Relaxed surfaces of P24Ru18Ca9Ni6K2 (P4mm)

Miller indices refer to the conventional cell with roughly a = 4.0 Å, c = 59.8 Å. A slab's termination, or an adsorbate's site, needn't be the most stable one. Unless it was free, the lattice is the bulk crystal's, which may come from another functional.

A (001) slab (9 Ca, 2 K, 6 Ni, 24 P and 18 Ru atoms), relaxed in r2SCAN with the first 49 atoms held:
59
Lattice="4.0181 0 0 0 4.0181 0 0 0 73.6128" pbc="T T F"
P 0 0 12.862
Ru 2.009 0 13.988
Ru 0 2.009 13.988
P 2.009 2.009 15.166
Ca 0 0 16.434
P 2.009 2.009 17.582
Ni 2.009 0 18.684
Ni 0 2.009 18.684
P 0 0 19.786
Ca 2.009 2.009 20.926
P 0 0 22.193
Ru 2.009 0 23.334
Ru 0 2.009 23.334
P 2.009 2.009 24.462
K 0 0 26.504
P 2.009 2.009 28.548
Ru 2.009 0 29.675
Ru 0 2.009 29.675
P 0 0 30.816
Ca 2.009 2.009 32.083
P 0 0 33.224
Ni 2.009 0 34.323
Ni 0 2.009 34.323
P 2.009 2.009 35.424
Ca 0 0 36.568
P 2.009 2.009 37.846
Ru 2.009 0 39.024
Ru 0 2.009 39.024
P 0 0 40.162
Ca 2.009 2.009 41.506
P 0 0 42.826
Ru 2.009 0 43.944
Ru 0 2.009 43.944
P 2.009 2.009 45.079
K 0 0 47.11
P 2.009 2.009 49.15
Ru 2.009 0 50.279
Ru 0 2.009 50.279
P 0 0 51.42
Ca 2.009 2.009 52.688
P 0 0 53.828
Ni 2.009 0 54.93
Ni 0 2.009 54.93
P 2.009 2.009 56.032
Ca 0 0 57.18
P 2.009 2.009 58.448
Ru 2.009 0 59.626
Ru 0 2.009 59.626
P 0 0 60.752
P 2.009 2.009 8.064
Ru 2.009 0 9.174
Ru 0 2.009 9.174
P 0 0 10.286
Ca 2.009 2.009 11.548
Ca 2.009 2.009 62.066
P 0 0 63.327
Ru 2.009 0 64.44
Ru 0 2.009 64.44
P 2.009 2.009 65.55

A (106) slab (27 Ca, 6 K, 18 Ni, 72 P and 54 Ru atoms), relaxed in r2SCAN with the first 61 atoms held:
177
Lattice="4.0181 0 0 0 64.9185 0 0 0 26.4136" pbc="T T F"
P 0 44.537 11.172
P 0 12.925 11.511
P 2.009 7.897 11.663
P 2.009 29.696 11.727
P 0 35.066 11.712
P 0 2.768 11.776
P 2.009 62.222 11.754
Ru 2.009 13.984 11.934
P 0 24.658 11.876
P 2.009 51.809 11.917
P 2.009 19.571 12.005
P 0 57.347 11.968
Ni 0 8.92 12.073
Ru 2.009 36.104 12.127
P 0 46.773 12.066
Ru 2.009 3.814 12.194
Ru 0 30.79 12.165
P 2.009 41.684 12.195
Ru 0 63.265 12.171
Ni 2.009 25.679 12.284
Ru 0 20.617 12.424
Ru 0 52.903 12.354
Ru 2.009 58.369 12.377
Ni 2.009 47.796 12.476
Ru 0 42.732 12.614
Ca 2.009 11.002 12.906
Ca 2.009 0.709 13.116
Ca 0 6.085 13.103
K 0 16.927 13.112
Ca 0 27.763 13.118
Ca 2.009 33.095 13.087
Ca 2.009 22.853 13.318
K 0 39.044 13.302
Ca 0 49.886 13.311
Ca 2.009 55.261 13.297
Ca 2.009 44.969 13.508
Ru 0 13.238 13.8
Ni 2.009 8.174 13.938
Ru 2.009 30.044 14.03
Ru 0 35.358 13.992
Ru 2.009 62.519 14.037
Ru 0 3.068 14.06
Ni 0 24.933 14.15
P 2.009 14.285 14.219
Ru 2.009 52.157 14.22
Ru 0 57.623 14.242
P 0 9.197 14.347
Ru 2.009 19.871 14.289
Ni 0 47.05 14.341
P 2.009 36.412 14.414
P 0 63.541 14.445
P 2.009 4.161 14.497
P 0 31.1 14.453
Ru 2.009 41.986 14.479
P 2.009 25.956 14.559
P 0 53.202 14.638
P 0 20.93 14.713
P 2.009 58.666 14.659
P 2.009 48.074 14.75
P 0 43.045 14.903
P 0 11.433 15.241
P 0 14.468 7.8
P 2.009 9.569 8.02
P 2.009 31.374 7.996
P 0 36.573 7.99
P 0 4.09 8.073
P 0 26.398 8.208
P 2.009 53.562 8.2
P 0 59.285 8.208
P 2.009 62.491 8.189
Ru 2.009 15.412 8.262
P 2.009 21.145 8.256
Ru 0 63.656 8.262
Ru 2.009 37.523 8.45
P 2.009 43.277 8.449
P 0 48.565 8.402
Ru 2.009 5.033 8.494
Ru 0 32.257 8.5
Ni 0 10.2 8.636
Ru 0 21.989 8.732
Ru 0 54.468 8.72
Ni 2.009 27.005 8.84
Ru 2.009 60.215 8.763
Ca 2.009 12.473 8.881
Ru 0 44.119 8.931
Ni 2.009 49.153 9.041
Ca 0 7.487 9.124
Ca 0 29.273 9.114
Ca 2.009 34.609 9.12
K 0 18.451 9.212
Ca 2.009 24.304 9.348
Ca 0 51.446 9.292
Ca 2.009 56.893 9.321
Ca 2.009 2.031 9.374
K 0 40.578 9.399
Ca 2.009 46.438 9.547
Ru 0 14.714 10.072
Ru 2.009 63.739 10.153
P 0 64.775 10.226
Ru 0 4.534 10.335
Ni 2.009 9.711 10.273
Ru 2.009 31.557 10.319
Ru 0 36.843 10.263
P 2.009 15.793 10.494
Ni 0 26.491 10.471
Ru 2.009 53.701 10.524
Ru 0 59.141 10.5
Ru 2.009 21.355 10.555
P 2.009 5.623 10.711
P 0 10.7 10.718
P 0 32.622 10.729
P 2.009 37.912 10.676
Ru 2.009 43.472 10.747
Ni 0 48.635 10.66
P 2.009 27.463 10.93
P 0 22.429 10.968
P 0 54.758 10.951
P 2.009 60.17 11.003
P 2.009 49.591 11.134
P 2.009 6.38 15.28
P 0 33.544 15.427
P 2.009 60.718 15.41
P 0 1.213 15.463
P 0 23.148 15.503
P 2.009 28.196 15.468
Ru 2.009 12.498 15.666
P 2.009 18.053 15.716
P 0 45.269 15.696
P 2.009 50.347 15.703
Ni 0 7.335 15.753
Ru 2.009 2.27 15.89
Ru 0 29.279 15.875
Ru 2.009 34.585 15.852
P 2.009 40.173 15.914
Ru 0 61.747 15.914
Ni 2.009 24.124 15.954
Ru 0 19.13 16.145
Ni 2.009 46.258 16.141
Ru 0 51.436 16.079
P 0 56.113 16.187
Ru 0 41.25 16.339
Ru 2.009 57.149 16.26
Ca 2.009 9.531 16.866
K 0 15.391 17.012
Ca 2.009 31.568 17.049
Ca 2.009 53.938 17.04
Ca 0 4.524 17.121
Ca 0 26.306 17.081
Ca 2.009 63.996 17.09
K 0 37.48 17.195
Ca 2.009 21.351 17.341
Ca 0 48.482 17.29
Ni 2.009 6.818 17.373
Ru 0 11.849 17.483
Ca 2.009 43.49 17.533
Ni 0 23.613 17.591
Ru 0 1.503 17.694
Ru 2.009 28.64 17.705
Ru 0 33.891 17.662
Ru 2.009 60.673 17.651
Ni 0 45.767 17.778
Ru 2.009 50.936 17.92
P 0 7.406 18.012
P 2.009 12.692 17.965
Ru 2.009 18.416 17.95
Ru 2.009 40.546 18.146
P 2.009 2.409 18.213
P 2.009 24.23 18.212
P 0 29.53 18.193
P 2.009 34.716 18.163
Ru 0 57.231 18.151
P 2.009 58.397 18.224
P 0 61.603 18.205
P 0 51.879 18.341
P 0 19.356 18.42
P 2.009 46.396 18.395
P 0 41.489 18.611

A (114) slab (36 Ca, 8 K, 24 Ni, 96 P and 72 Ru atoms), relaxed in r2SCAN with the first 82 atoms held:
236
Lattice="5.6824 0 0 0 61.3381 0 0 0 26.5846" pbc="T T F"
P 2.841 46.871 11.295
P 0 16.962 11.438
P 0 2.227 11.552
P 0 32.915 11.555
P 0 49.038 11.704
Ca 2.841 3.646 11.819
Ni 1.421 11.02 11.764
Ni 4.262 11.02 11.764
K 2.841 18.968 11.817
Ca 2.841 34.237 11.804
Ni 1.421 26.915 11.869
Ni 4.262 26.915 11.869
Ca 2.841 50.165 11.916
Ru 1.421 57.828 11.915
Ru 4.262 57.828 11.915
P 0 35.534 12.049
Ru 1.421 43.121 12.034
Ru 4.262 43.121 12.034
P 0 5.036 12.081
P 0 20.976 12.195
P 0 51.412 12.151
P 2.841 7.299 12.508
P 2.841 37.748 12.466
Ru 1.421 15.59 12.625
Ru 4.262 15.59 12.625
P 2.841 23.205 12.616
P 2.841 53.676 12.578
Ru 1.421 0.882 12.744
Ru 4.262 0.882 12.744
Ca 0 8.546 12.743
Ru 1.421 31.534 12.74
Ru 4.262 31.534 12.74
K 0 39.744 12.843
Ca 0 55.065 12.84
Ca 0 24.45 12.85
Ni 1.421 47.691 12.895
Ni 4.262 47.691 12.895
P 2.841 9.674 12.956
P 2.841 25.571 13.062
P 2.841 56.483 13.108
P 2.841 41.748 13.221
P 0 11.84 13.364
P 0 27.734 13.47
P 0 58.669 13.52
Ca 2.841 12.96 13.575
P 0 43.979 13.641
Ru 1.421 5.879 13.686
Ru 4.262 5.879 13.686
Ca 2.841 28.857 13.681
Ru 1.421 36.369 13.652
Ru 4.262 36.369 13.652
P 0 14.206 13.81
Ru 1.421 21.821 13.8
Ru 4.262 21.821 13.8
Ru 1.421 52.306 13.766
Ru 4.262 52.306 13.766
P 0 30.114 13.918
Ca 2.841 45.225 13.876
P 0 60.853 13.932
P 0 46.345 14.087
P 2.841 16.435 14.23
P 2.841 1.701 14.344
P 2.841 32.389 14.347
P 2.841 48.511 14.496
Ca 0 3.12 14.611
Ni 1.421 10.494 14.556
Ni 4.262 10.494 14.556
K 0 18.442 14.609
Ca 0 33.71 14.596
Ni 1.421 26.388 14.661
Ni 4.262 26.388 14.661
Ca 0 49.639 14.708
Ru 1.421 57.301 14.707
Ru 4.262 57.301 14.707
P 2.841 35.007 14.841
Ru 1.421 42.594 14.826
Ru 4.262 42.594 14.826
P 2.841 4.509 14.873
P 2.841 50.885 14.943
P 2.841 20.45 14.987
P 0 6.773 15.3
P 0 37.221 15.258
P 0 12.891 7.925
Ca 2.841 13.937 8.017
P 0 28.836 8.038
Ca 2.841 29.851 8.149
Ru 1.43 37.195 8.142
Ru 4.253 37.195 8.142
P 0 59.606 8.092
Ru 1.423 6.797 8.207
Ru 4.26 6.797 8.207
P 0 45.137 8.248
P 0 15.087 8.342
Ru 1.426 22.887 8.337
Ru 4.257 22.887 8.337
Ca 2.841 46.404 8.262
Ru 1.436 53.235 8.282
Ru 4.246 53.235 8.282
P 0 31.028 8.469
P 0 0.386 8.616
P 0 47.339 8.629
P 2.841 17.459 8.73
P 2.841 2.913 8.836
K 0 19.538 8.761
P 2.841 33.594 8.845
Ca 0 34.743 8.801
Ca 0 4.208 8.874
Ca 0 50.611 8.868
P 2.841 49.645 9.06
Ru 1.464 58.307 9.202
Ru 4.219 58.307 9.202
P 2.841 5.454 9.295
Ni 1.231 11.623 9.257
Ni 4.452 11.623 9.257
P 2.841 35.894 9.299
Ru 1.444 43.758 9.308
Ru 4.239 43.758 9.308
P 2.841 21.5 9.377
Ni 1.22 27.556 9.361
Ni 4.462 27.556 9.361
P 2.841 51.878 9.383
P 0 7.741 9.649
P 0 38.157 9.564
K 2.841 40.253 9.65
Ca 2.841 9.036 9.732
P 0 54.151 9.71
Ca 2.841 55.523 9.724
Ru 1.425 16.127 9.803
Ru 4.257 16.127 9.803
P 0 23.746 9.824
Ru 1.44 1.475 9.945
Ru 4.242 1.475 9.945
Ca 2.841 24.987 9.857
Ru 1.424 32.098 9.926
Ru 4.258 32.098 9.926
P 0 10.102 10.228
Ni 1.423 48.227 10.183
Ni 4.259 48.227 10.183
P 0 56.972 10.288
P 0 26.032 10.354
P 0 42.341 10.368
P 2.841 12.317 10.548
P 2.841 28.187 10.645
P 2.841 59.207 10.715
Ru 1.427 6.383 10.906
Ru 4.256 6.383 10.906
Ca 0 13.525 10.894
Ru 1.423 36.866 10.859
Ru 4.26 36.866 10.859
P 2.841 44.549 10.872
P 2.841 14.734 11.005
Ru 1.423 22.345 11.014
Ru 4.26 22.345 11.014
Ca 0 29.453 11.007
Ru 1.417 52.833 10.987
Ru 4.266 52.833 10.987
P 2.841 0.064 11.1
P 2.841 30.691 11.094
Ca 0 45.729 11.096
Ca 2.841 7.95 15.423
Ru 1.419 15.065 15.412
Ru 4.264 15.065 15.412
P 0 22.677 15.421
P 0 53.198 15.36
Ru 1.419 0.374 15.518
Ru 4.263 0.374 15.518
Ca 2.841 23.884 15.532
Ru 1.419 31.022 15.515
Ru 4.264 31.022 15.515
K 2.841 39.223 15.582
Ni 1.415 47.182 15.579
Ni 4.267 47.182 15.579
Ca 2.841 54.59 15.556
P 0 9.212 15.772
P 0 55.881 15.818
P 0 25.088 15.878
P 0 41.101 15.93
P 2.841 11.373 16.073
P 2.841 27.306 16.199
P 2.841 58.073 16.377
Ru 1.407 5.307 16.487
Ru 4.275 5.307 16.487
Ru 1.409 35.811 16.477
Ru 4.274 35.811 16.477
P 2.841 43.39 16.48
Ca 0 12.421 16.566
P 2.841 13.661 16.599
Ru 1.416 21.283 16.624
Ru 4.266 21.283 16.624
Ru 1.425 51.838 16.571
Ru 4.258 51.838 16.571
Ca 0 28.361 16.681
P 2.841 29.664 16.773
Ca 0 44.675 16.817
P 2.841 45.779 16.814
P 2.841 60.373 16.782
P 0 1.323 17.091
Ni 1.621 9.847 17.062
Ni 4.061 9.847 17.062
P 0 15.905 17.051
P 0 31.951 17.12
Ni 1.61 25.784 17.168
Ni 4.073 25.784 17.168
P 0 48.094 17.237
Ru 1.382 56.604 17.419
Ru 4.301 56.604 17.419
Ca 2.841 2.554 17.529
P 0 3.796 17.545
Ru 1.357 41.976 17.529
Ru 4.326 41.976 17.529
Ca 2.841 33.161 17.599
P 0 34.372 17.62
Ca 2.841 49.253 17.574
P 0 50.373 17.625
K 2.841 17.87 17.662
P 0 19.951 17.696
P 2.841 6.362 17.947
P 2.841 36.67 17.937
Ru 1.416 14.517 18.088
Ru 4.266 14.517 18.088
P 2.841 22.322 18.088
Ni 1.481 46.814 18.077
Ni 4.202 46.814 18.077
P 2.841 52.918 18.067
Ru 1.413 0.009 18.221
Ru 4.27 0.009 18.221
Ru 1.41 30.597 18.215
Ru 4.273 30.597 18.215
Ca 0 7.538 18.27
P 2.841 8.562 18.382
Ca 0 23.472 18.411
Ca 0 53.982 18.382
P 2.841 55.188 18.407
P 2.841 24.519 18.504
K 0 38.662 18.587
P 2.841 40.729 18.603

A (102) slab (27 Ca, 6 K, 18 Ni, 72 P and 54 Ru atoms), relaxed in r2SCAN with the first 70 atoms held:
177
Lattice="4.0181 0 0 0 60.8094 0 0 0 28.8119" pbc="T T F"
Ca 2.009 12.807 12.016
Ca 0 28.577 12.091
Ca 2.009 44.822 12.23
Ru 0 15.194 12.334
Ru 2.009 0.624 12.418
Ru 2.009 31.012 12.416
P 2.009 16.313 12.483
Ni 0 47.044 12.527
P 0 1.715 12.564
P 0 32.14 12.566
P 2.009 48.137 12.672
P 0 4.548 12.941
P 0 34.781 12.919
P 2.009 20.362 13.023
P 2.009 50.531 12.992
Ru 2.009 5.664 13.09
Ru 2.009 35.889 13.066
Ru 0 51.699 13.147
Ru 0 21.479 13.172
Ca 0 8.089 13.414
Ca 2.009 23.866 13.49
K 0 39.027 13.485
Ca 2.009 54.216 13.483
Ni 2.009 10.32 13.711
Ni 0 26.087 13.786
Ru 0 56.738 13.819
P 0 11.412 13.857
P 2.009 27.179 13.932
Ru 2.009 42.168 13.903
P 2.009 57.851 13.967
P 0 43.299 14.054
P 0 13.798 14.175
Ru 2.009 14.929 14.325
P 2.009 29.579 14.252
P 2.009 60.055 14.261
Ru 0 0.359 14.41
Ru 0 30.747 14.407
P 0 45.686 14.372
Ni 2.009 46.778 14.518
Ca 2.009 2.881 14.746
K 0 18.071 14.744
Ca 2.009 33.207 14.735
Ca 0 49.009 14.815
Ru 0 5.399 15.082
Ru 0 35.623 15.058
Ru 2.009 51.433 15.139
P 2.009 6.566 15.237
Ru 2.009 21.214 15.163
P 2.009 36.749 15.208
P 0 22.345 15.314
P 0 52.549 15.287
P 2.009 8.961 15.557
P 0 24.732 15.632
Ni 0 10.054 15.702
P 2.009 40.784 15.746
P 0 55.381 15.665
Ni 2.009 25.821 15.778
Ru 2.009 56.472 15.81
Ru 0 41.902 15.895
Ca 2.009 12.276 15.999
Ca 0 28.046 16.074
Ca 2.009 44.291 16.213
Ru 0 14.663 16.317
Ru 2.009 0.093 16.401
Ru 2.009 30.481 16.399
P 0 1.184 16.547
P 2.009 15.782 16.466
P 0 31.609 16.549
Ni 0 46.513 16.509
P 2.009 47.606 16.655
P 2.009 42.078 7.684
Ru 0 43.049 7.964
Ca 2.009 45.464 8.146
Ru 2.009 1.445 8.541
P 0 2.505 8.637
P 2.009 48.649 8.689
P 0 4.955 8.932
P 2.009 21.135 8.944
Ni 0 47.692 8.923
P 2.009 50.979 8.949
Ru 2.009 6.036 9.174
Ru 0 22.1 9.232
Ru 0 52.085 9.203
Ca 0 8.627 9.401
Ca 2.009 24.503 9.4
K 0 39.627 9.461
Ca 2.009 54.788 9.586
P 0 11.891 9.856
P 2.009 27.695 9.939
Ru 2.009 42.737 9.896
Ru 0 57.367 9.909
P 2.009 58.435 9.916
Ni 2.009 10.92 10.083
P 0 43.852 10.084
P 0 14.244 10.194
Ni 0 26.723 10.164
P 2.009 30.059 10.236
P 2.009 60.704 10.197
Ru 0 1.005 10.416
Ru 2.009 15.327 10.428
Ru 0 31.146 10.516
P 0 46.188 10.453
Ni 2.009 47.273 10.521
K 0 18.653 10.573
Ca 2.009 33.755 10.672
Ca 2.009 3.415 10.763
Ca 0 49.575 10.873
P 2.009 37.128 11.047
Ru 0 5.901 11.09
Ru 0 36.122 11.114
Ru 2.009 51.927 11.127
P 2.009 7.036 11.198
Ru 2.009 21.778 11.166
P 0 53.031 11.241
P 0 22.893 11.353
P 2.009 9.437 11.625
Ni 0 10.527 11.702
P 0 25.233 11.71
P 2.009 41.314 11.743
P 0 55.984 11.655
Ni 2.009 26.312 11.774
Ru 2.009 57.08 11.813
Ru 0 42.434 11.897
P 0 34.213 16.874
P 0 4.065 16.986
P 2.009 50.062 17.04
Ru 2.009 5.169 17.1
P 2.009 19.911 17.105
Ru 2.009 35.316 17.073
Ru 0 51.199 17.141
Ru 0 21.004 17.198
Ca 0 7.522 17.356
Ca 2.009 23.317 17.44
Ca 2.009 53.692 17.471
K 0 38.456 17.627
Ni 2.009 9.825 17.705
P 0 10.91 17.773
Ni 0 25.612 17.776
Ru 2.009 41.756 17.802
Ru 0 56.118 17.806
P 2.009 26.707 17.851
P 0 42.837 18.039
P 2.009 57.235 18.021
P 0 13.248 18.134
Ni 2.009 46.135 18.185
Ru 2.009 14.363 18.322
P 2.009 29.075 18.264
P 2.009 59.529 18.286
Ru 0 60.599 18.295
Ru 0 30.2 18.393
P 0 45.169 18.387
Ca 2.009 2.33 18.678
Ca 2.009 32.602 18.743
Ca 0 48.461 18.817
K 0 17.492 18.907
Ru 0 5.013 19.024
Ru 2.009 20.893 19.129
Ru 0 34.903 19.064
Ru 2.009 51.075 19.057
P 2.009 6.119 19.279
Ni 0 9.406 19.304
P 0 21.976 19.346
P 2.009 35.979 19.297
P 0 52.158 19.293
Ni 2.009 25.231 19.393
P 2.009 8.449 19.539
P 0 24.281 19.642
P 0 54.623 19.586
Ru 2.009 55.684 19.68
Ca 2.009 11.633 20.081
Ca 0 27.466 20.114
Ru 0 14.041 20.256
Ru 2.009 30.007 20.315
P 2.009 15.006 20.542
P 0 31.071 20.591
P 0 33.414 20.873
Ru 2.009 34.503 20.981

A (101) slab (27 Ca, 6 K, 18 Ni, 72 P and 54 Ru atoms), relaxed in r2SCAN with the first 67 atoms held:
177
Lattice="4.0181 0 0 0 60.4098 0 0 0 27.9891" pbc="T T F"
Ru 2.009 1.965 11.789
Ru 0 32.153 11.788
P 0 3.063 11.862
Ca 2.009 34.629 11.953
P 0 5.915 12.052
Ru 2.009 7.038 12.127
Ru 0 37.062 12.115
P 2.009 38.194 12.191
Ca 0 9.479 12.29
Ni 2.009 11.724 12.44
P 0 12.823 12.513
P 2.009 42.256 12.462
Ru 0 43.382 12.537
P 0 15.226 12.673
Ru 2.009 16.364 12.749
Ca 2.009 45.786 12.697
Ni 0 48.023 12.846
P 2.009 49.123 12.919
K 0 19.527 12.96
P 2.009 51.534 13.08
Ru 2.009 22.691 13.171
P 0 23.829 13.247
Ru 0 52.709 13.158
Ca 2.009 55.243 13.327
P 0 26.231 13.407
Ni 2.009 27.328 13.48
Ru 0 57.781 13.496
Ca 0 29.568 13.629
P 2.009 58.902 13.571
P 2.009 0.71 13.719
Ru 0 1.831 13.794
Ru 2.009 32.019 13.793
P 0 33.154 13.868
Ca 2.009 4.37 13.963
P 0 35.813 14.045
Ru 0 6.905 14.132
Ru 2.009 36.928 14.12
P 2.009 8.08 14.21
K 0 40.087 14.33
P 2.009 10.49 14.371
Ni 0 11.59 14.444
Ru 2.009 43.249 14.541
Ca 2.009 13.828 14.593
P 0 44.387 14.617
Ru 0 16.23 14.754
P 2.009 17.356 14.829
P 0 46.79 14.777
Ni 2.009 47.889 14.851
Ca 0 50.134 15
P 2.009 21.432 15.1
Ru 0 22.557 15.175
Ru 2.009 52.575 15.163
P 0 53.699 15.238
Ca 2.009 24.959 15.335
P 0 56.549 15.428
Ni 0 27.194 15.484
Ru 2.009 57.647 15.501
P 2.009 28.294 15.558
P 2.009 30.71 15.719
Ru 2.009 1.698 15.798
Ru 0 31.885 15.797
P 0 2.796 15.872
Ca 2.009 34.362 15.962
P 0 5.647 16.062
Ru 2.009 6.771 16.137
Ru 0 36.794 16.124
P 2.009 37.927 16.2
Ru 2.009 2.531 7.868
P 0 3.594 7.893
P 0 6.058 8.025
Ru 2.009 7.152 8.196
Ca 0 9.751 8.247
P 2.009 42.767 8.341
P 0 13.006 8.487
P 0 15.334 8.627
Ru 0 43.749 8.564
Ca 2.009 46.163 8.58
Ni 2.009 12.07 8.791
Ru 2.009 16.431 8.774
P 2.009 49.374 8.915
K 0 19.79 9.007
P 2.009 51.714 9.017
Ru 2.009 23.148 9.222
P 0 24.254 9.219
Ni 0 48.432 9.212
Ru 0 52.834 9.199
P 0 26.58 9.387
Ca 2.009 55.556 9.401
P 2.009 59.217 9.49
P 2.009 1.091 9.62
Ca 0 29.823 9.577
Ru 0 58.152 9.554
Ru 0 2.213 9.766
Ni 2.009 27.465 9.816
Ru 2.009 32.409 9.881
P 0 33.519 9.857
Ca 2.009 4.641 9.954
Ru 0 7.143 10.117
P 0 35.98 10.056
K 0 40.394 10.129
P 2.009 8.283 10.15
Ru 2.009 37.06 10.212
P 2.009 10.696 10.425
Ni 0 11.793 10.43
Ru 2.009 43.55 10.516
Ca 2.009 14.111 10.613
P 0 44.676 10.631
Ru 0 16.441 10.706
P 2.009 17.544 10.734
P 0 47.031 10.837
Ni 2.009 48.119 10.835
P 2.009 21.787 11.018
Ca 0 50.441 11.03
Ru 0 22.883 11.136
Ru 2.009 52.805 11.128
P 0 53.914 11.169
Ca 2.009 25.204 11.352
P 0 56.886 11.387
Ni 0 27.521 11.477
Ru 2.009 57.99 11.472
P 2.009 28.61 11.618
P 2.009 31.031 11.672
Ca 0 9.151 16.258
Ni 2.009 11.479 16.456
P 0 12.568 16.454
P 2.009 42.083 16.568
Ru 0 43.18 16.587
P 0 14.924 16.653
Ca 2.009 45.508 16.676
Ru 2.009 16.05 16.776
Ni 0 47.826 16.86
P 2.009 48.921 16.864
P 2.009 51.335 17.142
Ru 2.009 22.465 17.203
P 0 23.595 17.231
Ru 0 52.474 17.174
K 0 19.234 17.325
P 0 25.953 17.344
Ca 2.009 54.983 17.343
Ni 2.009 27.028 17.491
Ru 0 57.425 17.516
Ca 0 29.354 17.6
Ru 0 1.518 17.706
P 2.009 58.554 17.657
P 2.009 0.451 17.77
Ru 2.009 31.73 17.817
Ca 2.009 4.069 17.939
P 0 32.838 17.929
P 0 35.504 18.033
Ru 0 6.727 18.052
Ni 0 11.154 18.073
Ru 2.009 36.637 18.142
P 2.009 7.846 18.249
P 2.009 10.205 18.364
K 0 39.794 18.509
Ru 2.009 43.203 18.522
Ni 2.009 47.551 18.5
Ca 2.009 13.422 18.713
Ru 0 15.822 18.73
P 0 44.298 18.661
P 0 46.618 18.807
P 2.009 16.791 18.967
Ca 0 49.868 19.043
Ni 0 27.126 19.14
Ru 2.009 52.471 19.094
Ru 0 22.428 19.169
P 2.009 21.436 19.275
P 0 53.566 19.262
P 0 56.051 19.39
Ru 2.009 57.113 19.415
Ca 2.009 24.804 19.478
P 2.009 28.022 19.558
Ru 0 31.468 19.722
P 2.009 30.349 19.769
Ca 2.009 34.049 20.044
Ru 0 36.464 20.084
P 2.009 37.449 20.3

A (106) slab (27 Ca, 6 K, 18 Ni, 72 P and 54 Ru atoms), relaxed in r2SCAN with the first 74 atoms held:
177
Lattice="4.0181 0 0 0 64.9185 0 0 0 28.8229" pbc="T T F"
P 2.009 28.94 12.033
Ru 2.009 44.97 11.953
P 0 56.186 12.112
P 2.009 61.65 12.133
P 0 23.915 12.187
P 2.009 51.058 12.224
P 0 46.03 12.377
P 0 14.417 12.715
P 2.009 9.389 12.868
P 2.009 31.188 12.932
P 0 36.558 12.916
P 0 4.26 12.981
P 2.009 63.714 12.959
Ru 2.009 15.476 13.139
P 0 26.151 13.081
P 2.009 53.302 13.122
P 2.009 21.063 13.21
P 0 58.839 13.173
Ni 0 10.412 13.278
Ru 2.009 37.596 13.331
P 0 48.265 13.271
Ru 2.009 5.306 13.399
Ru 0 32.282 13.37
P 2.009 43.176 13.399
Ru 0 64.757 13.376
Ni 2.009 27.171 13.489
Ru 0 22.109 13.628
Ru 0 54.395 13.559
Ru 2.009 59.861 13.581
Ni 2.009 49.288 13.68
Ru 0 44.224 13.818
Ca 2.009 12.494 14.11
Ca 2.009 2.201 14.321
Ca 0 7.577 14.307
K 0 18.419 14.316
Ca 0 29.255 14.323
Ca 2.009 34.587 14.291
Ca 2.009 24.345 14.523
K 0 40.536 14.507
Ca 0 51.378 14.516
Ca 2.009 56.753 14.502
Ca 2.009 46.461 14.713
Ru 0 14.73 15.004
Ni 2.009 9.666 15.143
Ru 2.009 31.536 15.235
Ru 0 36.85 15.197
Ru 2.009 64.011 15.241
Ru 0 4.56 15.264
P 2.009 15.777 15.423
Ni 0 26.425 15.355
Ru 2.009 53.649 15.424
Ru 0 59.115 15.447
Ru 2.009 21.363 15.494
Ni 0 48.542 15.546
P 0 10.689 15.552
P 2.009 37.904 15.618
P 0 0.115 15.65
P 2.009 5.653 15.702
P 0 32.592 15.657
Ru 2.009 43.478 15.684
P 2.009 27.448 15.764
P 0 54.694 15.842
P 0 22.422 15.917
P 2.009 60.158 15.864
P 2.009 49.566 15.955
P 0 44.537 16.108
P 0 12.925 16.446
P 2.009 7.897 16.599
P 0 35.066 16.647
P 0 2.768 16.712
P 2.009 29.696 16.663
P 2.009 62.222 16.69
P 0 24.658 16.812
Ru 2.009 13.984 16.87
Ru 2.009 2.45 7.96
P 0 3.469 8.359
P 0 15.97 9.005
P 2.009 0.597 9.21
P 0 5.659 9.177
P 2.009 11.086 9.224
P 2.009 32.85 9.204
P 0 38.062 9.194
P 0 27.847 9.367
P 2.009 54.954 9.375
Ru 2.009 16.913 9.471
P 2.009 22.635 9.466
P 0 49.971 9.556
Ru 0 1.579 9.709
Ru 2.009 6.592 9.693
Ru 0 33.738 9.701
Ru 2.009 39.012 9.653
P 2.009 44.759 9.656
Ni 0 11.71 9.838
Ru 0 23.477 9.945
Ru 0 55.892 9.887
Ni 2.009 28.468 9.964
Ca 2.009 13.979 10.087
Ru 0 45.601 10.134
Ni 2.009 50.588 10.154
Ca 0 9.005 10.347
Ca 0 30.743 10.311
Ca 2.009 36.097 10.323
K 0 19.942 10.416
Ca 0 52.87 10.463
Ca 2.009 3.732 10.634
Ca 2.009 25.782 10.551
K 0 42.064 10.606
Ca 2.009 47.904 10.744
Ca 2.009 58.273 10.789
Ru 0 16.21 11.278
Ru 2.009 0.659 11.523
Ru 0 6.032 11.522
Ni 2.009 11.214 11.48
Ru 2.009 33.047 11.522
Ru 0 38.333 11.467
Ni 0 27.957 11.644
P 2.009 17.289 11.704
Ru 2.009 55.129 11.692
Ru 2.009 22.844 11.764
Ni 0 50.085 11.834
Ru 0 60.623 11.826
P 2.009 7.112 11.897
P 0 12.193 11.925
P 0 34.112 11.931
P 2.009 39.402 11.88
P 0 1.662 11.992
P 0 57.292 16.831
P 2.009 19.547 16.925
P 0 46.76 16.898
P 2.009 51.843 16.927
Ni 0 8.869 16.989
Ru 0 63.249 16.997
Ru 2.009 3.826 17.131
Ru 0 30.777 17.077
Ru 2.009 36.098 17.07
P 2.009 41.663 17.115
Ni 2.009 25.646 17.188
Ni 2.009 47.739 17.343
Ru 0 52.923 17.302
Ru 2.009 58.296 17.3
Ru 0 20.624 17.351
Ru 0 42.74 17.542
Ca 2.009 0.682 18.034
Ca 2.009 11.05 18.078
K 0 16.891 18.216
Ca 2.009 33.074 18.239
Ca 2.009 55.224 18.19
Ca 0 27.815 18.29
Ca 0 6.085 18.361
K 0 38.982 18.405
Ca 0 49.95 18.475
Ca 2.009 22.868 18.555
Ni 2.009 8.366 18.669
Ru 0 13.353 18.689
Ca 2.009 44.971 18.737
Ru 0 3.063 18.936
Ni 0 25.136 18.88
Ru 2.009 30.145 18.906
Ru 0 35.403 18.881
Ni 0 47.245 18.984
Ru 2.009 52.364 19.131
Ru 0 57.377 19.114
P 2.009 14.194 19.167
Ru 2.009 19.922 19.157
P 0 8.984 19.267
Ru 2.009 42.031 19.348
P 2.009 4.001 19.448
P 0 31.033 19.392
P 2.009 36.229 19.382
P 2.009 25.768 19.462
P 0 20.862 19.622
P 2.009 47.867 19.599
P 0 53.298 19.647
P 2.009 58.36 19.613
P 0 42.973 19.816
P 0 55.489 20.464
Ru 2.009 56.508 20.864
